Relaxed structures: C2/m As2Te3(100) on C2221 BaNb2O6(010)

2 cells of As2Te3(100) on 1 of BaNb2O6(010), with [010] along [100]; the film is strained by +2.7% and −3.7% in the plane and +0.6% along its normal. The learned potential PET-MAD placed the film on the substrate, for up to three pairs of terminations. DFT then relaxed up to 6 Å on each side of the interface, with the rest of the substrate held and the rest of the film rigid, and the same atoms of each slab alone.

The interface (32 As, 12 Ba, 24 Nb, 72 O and 48 Te atoms), relaxed in r2SCAN+rVV10:
188
Lattice="7.7481 0 0 0 10.291 0 0 0 64" pbc="T T F"
O 2.145 5.665 7.606
O 5.612 9.771 7.598
O 6.029 2.461 8.765
O 1.72 2.679 8.769
Ba 3.873 7.713 8.775
O 0.125 0.293 9.007
Nb 5.693 0.52 9.02
Nb 2.049 4.622 9.026
O 7.624 4.846 9.006
O 3.744 0.775 9.131
O 4.002 4.357 9.148
Nb 1.81 0.953 9.523
Nb 5.935 4.185 9.524
Ba 0.001 7.717 9.468
O 5.578 6.231 10.171
O 2.163 6.31 10.159
O 5.583 9.124 10.156
O 2.17 9.202 10.171
O 5.97 1.124 11.283
O 1.719 1.225 11.343
O 6.029 3.915 11.344
O 1.778 4.018 11.287
O 7.736 6.285 11.865
O 0.013 9.147 11.867
Nb 2.041 5.707 12.04
Nb 5.713 9.727 12.038
Nb 5.865 6.056 12.091
Nb 1.888 9.38 12.092
O 3.888 5.453 12.338
O 3.862 9.976 12.337
Ba 3.875 2.573 12.432
O 2.237 7.697 12.833
O 5.515 7.737 12.834
Ba 0.002 2.572 12.921
O 1.502 0 13.807
O 6.291 0 13.807
O 1.457 5.146 13.807
O 6.247 5.146 13.807
Ba 0 7.718 14.693
O 2.228 2.57 14.776
O 5.52 2.576 14.776
O 3.87 0.347 15.265
O 3.878 4.798 15.265
Ba 3.874 7.718 15.375
Nb 5.663 0.748 15.501
Nb 2.086 4.397 15.501
Nb 1.812 0.793 15.556
Nb 5.936 4.353 15.556
O 0.008 1.198 15.763
O 7.74 3.948 15.763
O 1.688 6.265 16.265
O 6.064 6.263 16.294
O 1.685 9.174 16.294
O 6.06 9.172 16.265
O 5.559 1.117 17.439
O 2.19 4.028 17.439
O 2.186 1.119 17.468
O 5.562 4.026 17.468
O 3.866 6.343 17.97
O 3.882 9.093 17.97
Nb 2.062 5.938 18.177
Nb 5.96 5.894 18.233
Nb 1.788 9.543 18.233
Nb 5.686 9.498 18.177
Ba 0 2.573 18.358
O 0.004 5.493 18.468
O 7.744 9.944 18.468
Ba 3.874 2.573 19.04
O 1.646 7.715 18.957
O 6.102 7.721 18.957
O 2.417 0 19.926
O 5.376 0 19.926
O 2.373 5.146 19.926
O 5.331 5.146 19.926
Ba 3.882 7.712 20.784
O 6.113 2.55 20.916
O 1.635 2.588 20.939
O 0.005 0.312 21.407
O 7.746 4.817 21.411
Ba 0.007 7.73 21.357
Nb 1.79 0.853 21.612
Nb 5.953 4.288 21.599
Nb 5.69 0.606 21.74
Nb 2.058 4.559 21.743
O 3.882 1.141 21.891
O 3.866 4.013 21.877
O 2.119 6.283 22.445
O 5.589 6.364 22.384
O 2.205 9.065 22.384
O 5.624 9.162 22.443
O 6.003 4.04 23.53
O 1.708 1.077 23.555
O 6.053 1.146 23.625
O 1.714 4 23.631
Nb 5.663 6.058 24.205
Nb 2.109 9.351 24.203
Ba 3.859 2.563 24.278
O 0.131 9.421 24.482
O 7.596 5.893 24.599
O 3.974 5.413 24.733
Nb 5.973 9.694 24.681
O 3.79 10.004 24.722
Nb 1.817 5.691 24.76
Ba 7.733 2.642 24.909
O 5.56 7.786 24.932
O 2.169 7.629 24.968
O 6.103 0.277 26.218
O 1.722 4.752 26.234
Te 4.208 1.404 27.898
Te 0.513 1.227 28.03
As 6.237 2.734 29.061
As 2.333 2.818 29.184
Te 2.328 8.339 29.342
Te 6.223 8.36 29.348
As 4.263 10.005 30.497
As 0.418 10.007 30.578
Te 0.396 5.237 30.72
Te 4.271 5.217 30.71
Te 6.207 1.697 31.449
Te 2.35 1.689 31.557
As 2.329 7.061 31.764
As 6.217 7.069 31.758
Te 4.275 8.802 32.895
Te 0.391 8.749 32.956
As 0.403 4.03 33.062
As 4.265 4.03 33.064
Te 2.334 5.465 34.292
Te 6.208 5.465 34.292
Te 2.337 1.045 35.248
Te 6.211 1.045 35.248
As 0.401 2.431 36.497
As 4.275 2.431 36.497
Te 0.397 7.872 36.671
Te 4.271 7.872 36.671
As 2.337 9.592 37.775
As 6.211 9.592 37.775
Te 2.333 4.673 38.052
Te 6.207 4.673 38.052
Te 0.398 1.217 38.838
Te 4.272 1.217 38.838
As 0.4 6.594 39.103
As 4.274 6.594 39.103
Te 2.337 8.315 40.205
Te 6.211 8.315 40.205
As 2.335 3.468 40.389
As 6.209 3.468 40.389
Te 0.397 4.858 41.639
Te 4.271 4.858 41.639
Te 0.4 0.437 42.595
Te 4.274 0.437 42.595
As 2.338 1.823 43.844
As 6.212 1.823 43.844
Te 2.334 7.264 44.018
Te 6.208 7.264 44.018
As 0.4 8.985 45.122
As 4.274 8.985 45.122
Te 0.396 4.065 45.399
Te 4.27 4.065 45.399
Te 2.335 0.609 46.184
Te 6.209 0.609 46.184
As 2.337 5.986 46.449
As 6.211 5.986 46.449
Te 0.4 7.707 47.552
Te 4.274 7.707 47.552
As 0.398 2.86 47.736
As 4.272 2.86 47.736
Te 2.334 4.25 48.986
Te 6.208 4.25 48.986
Te 2.337 10.121 49.942
Te 6.211 10.121 49.942
As 0.401 1.215 51.191
As 4.275 1.215 51.191
Te 0.392 6.697 51.348
Te 4.266 6.697 51.348
As 2.332 8.424 52.48
As 6.206 8.424 52.48
Te 2.331 3.549 52.816
Te 6.205 3.549 52.816
Te 0.396 0.015 53.528
Te 4.27 0.015 53.528
As 0.393 5.494 53.799
As 4.266 5.494 53.799
Te 2.332 7.223 54.926
Te 6.206 7.223 54.926
As 2.339 2.455 55.201
As 6.213 2.455 55.201
Te 0.398 3.883 56.402
Te 4.272 3.883 56.402

The strained slab of C2/m As2Te3(100) alone (32 As and 48 Te atoms), relaxed in r2SCAN+rVV10:
80
Lattice="7.7481 0 0 0 10.291 0 0 0 43.2" pbc="T T F"
Te 0.37 1.337 7.375
Te 4.244 1.337 7.377
As 2.307 2.774 8.557
As 6.181 2.775 8.557
Te 2.308 8.34 8.807
Te 6.183 8.34 8.807
As 0.371 10.038 9.934
As 4.245 10.037 9.934
Te 0.372 5.207 10.196
Te 4.246 5.207 10.196
Te 2.308 1.683 10.938
Te 6.181 1.683 10.938
As 2.309 7.083 11.238
As 6.182 7.083 11.238
Te 0.372 8.801 12.357
Te 4.245 8.8 12.358
As 0.372 4.021 12.54
As 4.246 4.02 12.541
Te 2.309 5.449 13.773
Te 6.183 5.449 13.773
Te 2.312 1.029 14.729
Te 6.186 1.029 14.729
As 0.375 2.414 15.978
As 4.25 2.414 15.978
Te 0.371 7.855 16.151
Te 4.246 7.855 16.151
As 2.311 9.576 17.256
As 6.185 9.576 17.256
Te 2.308 4.657 17.533
Te 6.182 4.657 17.533
Te 0.373 1.2 18.318
Te 4.247 1.2 18.318
As 0.374 6.578 18.583
As 4.248 6.578 18.583
Te 2.311 8.299 19.685
Te 6.185 8.299 19.685
As 2.31 3.451 19.869
As 6.184 3.451 19.869
Te 0.372 4.841 21.119
Te 4.246 4.841 21.119
Te 0.375 0.421 22.076
Te 4.249 0.421 22.076
As 2.312 1.807 23.325
As 6.186 1.807 23.325
Te 2.308 7.247 23.498
Te 6.183 7.247 23.498
As 0.374 8.968 24.602
As 4.248 8.968 24.602
Te 0.371 4.049 24.879
Te 4.245 4.049 24.879
Te 2.31 0.593 25.665
Te 6.184 0.593 25.665
As 2.311 5.97 25.93
As 6.185 5.97 25.93
Te 0.374 7.691 27.032
Te 4.248 7.691 27.032
As 0.373 2.843 27.216
As 4.247 2.843 27.216
Te 2.309 4.234 28.466
Te 6.183 4.234 28.466
Te 2.312 10.104 29.422
Te 6.186 10.104 29.422
As 0.375 1.199 30.671
As 4.25 1.199 30.671
Te 0.366 6.68 30.828
Te 4.24 6.68 30.828
As 2.307 8.407 31.96
As 6.181 8.407 31.96
Te 2.306 3.532 32.296
Te 6.18 3.532 32.296
Te 0.37 10.29 33.009
Te 4.244 10.29 33.009
As 0.367 5.478 33.279
As 4.241 5.478 33.279
Te 2.306 7.206 34.406
Te 6.18 7.206 34.406
As 2.314 2.439 34.682
As 6.188 2.439 34.682
Te 0.373 3.867 35.882
Te 4.247 3.867 35.882
